Relaxed structures: W(110) on ZnO(11−20) (wurtzite structure)

The metal film is strained to fit the substrate, and the learned potential PET-MAD placed it. DFT then relaxed the substrate's upper half and the film's two nearest planes, with the rest of the film rigid.

The substrate's slab alone (36 O and 36 Zn atoms), relaxed in r2SCAN+rVV10:
72
Lattice="-5.5862 0 0 0 -15.5865 0 0 0 27.8979" pbc="T T F"
O -1.825 -14.929 5.5
O -3.763 -12.332 5.5
O -1.825 -9.733 5.5
O -3.763 -7.137 5.5
O -1.825 -4.538 5.5
O -3.763 -1.941 5.5
Zn -2.074 -13.102 5.732
Zn -3.511 -10.505 5.737
Zn -2.074 -7.907 5.732
Zn -3.511 -5.309 5.737
Zn -2.074 -2.711 5.732
Zn -3.511 -0.114 5.737
Zn -0.907 -15.564 7.08
O -4.639 -14.938 7.119
Zn -4.68 -12.966 7.082
O -0.948 -12.341 7.118
Zn -0.907 -10.369 7.08
O -4.639 -9.743 7.119
Zn -4.68 -7.77 7.082
O -0.948 -7.146 7.118
Zn -0.907 -5.173 7.08
O -4.639 -4.547 7.119
Zn -4.68 -2.575 7.082
O -0.948 -1.95 7.118
O -1.862 -14.962 8.748
Zn -1.862 -12.991 8.748
O -3.724 -12.364 8.748
Zn -3.724 -10.393 8.748
O -1.862 -9.767 8.748
Zn -1.862 -7.795 8.748
O -3.724 -7.169 8.748
Zn -3.724 -5.197 8.748
O -1.862 -4.571 8.748
Zn -1.862 -2.6 8.748
O -3.724 -1.973 8.748
Zn -3.724 -0.002 8.748
Zn -4.667 -12.998 10.335
Zn -0.919 -10.4 10.335
Zn -4.667 -7.803 10.335
Zn -0.919 -5.205 10.335
Zn -4.667 -2.607 10.335
Zn -0.919 -0.009 10.335
O -4.639 -14.972 10.367
O -0.946 -12.374 10.367
O -4.639 -9.776 10.367
O -0.946 -7.179 10.367
O -4.639 -4.581 10.367
O -0.946 -1.983 10.367
O -1.837 -14.962 11.972
Zn -1.897 -12.994 12.016
O -3.747 -12.365 11.971
Zn -3.688 -10.396 12.016
O -1.837 -9.767 11.972
Zn -1.897 -7.798 12.016
O -3.747 -7.169 11.971
Zn -3.688 -5.201 12.016
O -1.837 -4.571 11.972
Zn -1.897 -2.603 12.016
O -3.747 -1.974 11.971
Zn -3.688 -0.005 12.016
Zn -4.866 -13.132 13.357
Zn -0.717 -10.534 13.357
Zn -4.866 -7.937 13.357
Zn -0.717 -5.339 13.357
Zn -4.866 -2.741 13.357
Zn -0.717 -0.143 13.357
O -4.613 -14.958 13.593
O -0.97 -12.36 13.592
O -4.613 -9.763 13.593
O -0.97 -7.165 13.592
O -4.613 -4.567 13.593
O -0.97 -1.969 13.592

The strained film alone (48 W atoms), relaxed in r2SCAN+rVV10:
48
Lattice="-5.5862 0 0 0 -15.5865 0 0 0 27.8979" pbc="T T F"
W -4.884 -14.546 15.983
W -2.091 -14.546 15.983
W -3.022 -11.948 15.983
W -0.229 -11.948 15.983
W -3.953 -9.35 15.983
W -1.16 -9.35 15.983
W -4.884 -6.752 15.983
W -2.091 -6.752 15.983
W -3.022 -4.155 15.983
W -0.229 -4.155 15.983
W -3.953 -1.557 15.983
W -1.16 -1.557 15.983
W -3.953 -13.246 18.113
W -1.16 -13.246 18.113
W -4.884 -10.649 18.113
W -2.091 -10.649 18.113
W -3.022 -8.051 18.113
W -0.229 -8.051 18.113
W -3.953 -5.453 18.113
W -1.16 -5.453 18.113
W -4.884 -2.855 18.113
W -2.091 -2.855 18.113
W -3.022 -0.258 18.113
W -0.229 -0.258 18.113
W -4.884 -14.545 20.34
W -2.091 -14.545 20.34
W -3.022 -11.947 20.34
W -0.229 -11.947 20.34
W -3.953 -9.35 20.34
W -1.16 -9.35 20.34
W -4.884 -6.752 20.34
W -2.091 -6.752 20.34
W -3.022 -4.154 20.34
W -0.229 -4.154 20.34
W -3.953 -1.556 20.34
W -1.16 -1.556 20.34
W -3.953 -13.246 22.575
W -1.16 -13.246 22.575
W -4.884 -10.649 22.575
W -2.091 -10.649 22.575
W -3.022 -8.051 22.575
W -0.229 -8.051 22.575
W -3.953 -5.453 22.575
W -1.16 -5.453 22.575
W -4.884 -2.855 22.575
W -2.091 -2.855 22.575
W -3.022 -0.258 22.575
W -0.229 -0.258 22.575
